Relaxed structures: Zn0.3125Cd0.6875Se/Hg0.25Zn0.25Cd0.4375Mg0.0625S0.375Se0.625 on InP(001)

Each layer is strained to the substrate's lattice, and an alloy is one quasirandom cell.

Bulk Hg0.25Zn0.25Cd0.4375Mg0.0625S0.375Se0.625, strained in its (001) plane (7 Cd, 4 Hg, 1 Mg, 6 S, 10 Se and 4 Zn atoms), relaxed in r2SCAN+rVV10:
32
Lattice="8.3226 0 0 0 8.3226 0 0 0 11.8044" pbc="T T T"
Zn 0.038 8.308 0.635
Cd 0.001 4.178 0.685
Cd 4.101 8.313 0.779
Cd 4.15 4.216 0.872
Se 6.385 8.298 2.077
Se 1.919 0.06 2.25
S 6.299 4.166 2.217
Se 2.001 4.114 2.397
Zn 1.97 2.046 3.722
Cd 6.341 2.077 3.669
Cd 6.36 6.226 3.684
Mg 1.972 6.291 3.742
Se 4.058 2.101 5.039
Se 4.135 6.192 5.067
S 0.11 1.958 5.166
S 0.046 6.366 5.217
Zn 0.034 0.005 6.497
Hg 0.02 4.138 6.54
Cd 4.179 4.145 6.721
Hg 4.103 8.316 6.651
Se 6.399 0 7.963
S 6.299 4.179 8.1
Se 1.902 8.187 8.11
Se 2.036 4.287 8.25
Hg 2.003 2.022 9.619
Hg 6.372 2.09 9.573
Cd 6.34 6.242 9.591
Zn 1.952 6.276 9.675
Se 4.054 6.241 10.96
Se 4.196 2.126 11.083
S 0.097 6.349 11.104
S 0.002 1.973 11.215

A superlattice of the two layers (27 Cd, 4 Hg, 2 Mg, 9 S, 39 Se and 15 Zn atoms), relaxed in r2SCAN:
96
Lattice="8.3226 0 0 0 8.3226 0 0 0 35.9485" pbc="T T T"
Zn 4.183 0.038 0.711
Zn 8.307 0.037 0.652
Cd 4.179 4.114 0.668
Zn 8.318 4.125 0.677
Se 2.072 0.014 1.991
Se 6.256 0.115 2.081
Se 1.974 4.161 2.092
Se 6.357 4.052 2.164
Cd 2.068 2.055 3.649
Zn 6.272 2.06 3.617
Cd 2.061 6.283 3.631
Cd 6.267 6.27 3.632
Se 4.281 2.082 5.087
Se 8.215 2.067 5.129
Se 4.152 6.242 5.227
Se 0.014 6.239 5.27
Cd 0.018 0.042 6.807
Cd 4.145 0.05 6.785
Cd 0.02 4.103 6.814
Cd 4.146 4.112 6.793
Se 6.243 0.006 8.365
Se 6.24 4.16 8.389
Se 2.078 0.114 8.453
Se 2.088 4.036 8.479
Zn 2.062 2.058 9.965
Cd 6.271 2.07 9.983
Cd 2.064 6.248 9.962
Cd 6.276 6.257 9.969
Se 4.058 1.983 11.412
Se 0.113 2.085 11.498
Se 4.179 6.339 11.543
Se 8.321 6.238 11.628
Zn 0.019 0.038 12.915
Zn 4.177 0.04 12.913
Zn 0.006 4.125 12.926
Cd 4.186 4.117 12.963
Se 2.098 0.009 14.243
Se 6.257 0.128 14.29
Se 6.384 4.05 14.436
Se 1.965 4.163 14.369
Cd 2.065 2.046 15.912
Zn 6.285 2.041 15.868
Cd 2.055 6.287 15.9
Cd 6.285 6.298 15.857
Se 4.292 2.115 17.311
Se 8.216 1.956 17.407
Se 4.174 6.214 17.446
Se 0.002 6.356 17.544
Zn 0.004 0.039 18.947
Cd 4.127 0.05 18.948
Cd 8.275 4.111 18.937
Cd 4.194 4.118 19.063
Se 6.348 0.02 20.373
Se 1.953 0.089 20.47
S 6.282 4.133 20.508
Se 2.023 4.08 20.59
Cd 6.337 6.228 21.932
Mg 1.977 6.277 21.938
Zn 1.984 2.05 21.993
Cd 6.325 2.083 22.006
Se 4.11 6.194 23.323
S 0.126 1.957 23.45
Se 4.039 2.104 23.355
S 0.057 6.361 23.442
Hg 0.021 4.153 24.822
Zn 0.038 8.306 24.764
Hg 4.094 8.297 24.943
Cd 4.166 4.169 25.011
Se 6.401 8.318 26.248
S 6.293 4.18 26.389
Se 1.89 8.181 26.407
Se 2.028 4.29 26.551
Hg 2.002 2.02 27.923
Hg 6.364 2.088 27.877
Cd 6.332 6.241 27.894
Zn 1.943 6.277 27.987
Se 4.045 6.254 29.276
Se 4.189 2.111 29.407
S 0.089 6.343 29.418
S 8.321 1.985 29.533
Cd 0.012 4.185 30.84
Zn 0.031 8.308 30.752
Cd 4.075 8.307 30.939
Cd 4.136 4.221 30.984
Se 6.386 8.282 32.202
S 6.28 4.189 32.342
Se 1.877 0.042 32.409
Se 2.019 4.133 32.568
Cd 6.361 2.084 33.763
Cd 6.369 6.229 33.843
Zn 1.937 2.043 33.876
Mg 1.94 6.297 33.952
Se 4.077 1.949 35.125
Se 4.146 6.363 35.248
S 0.073 2.082 35.328
S 0.008 6.243 35.456
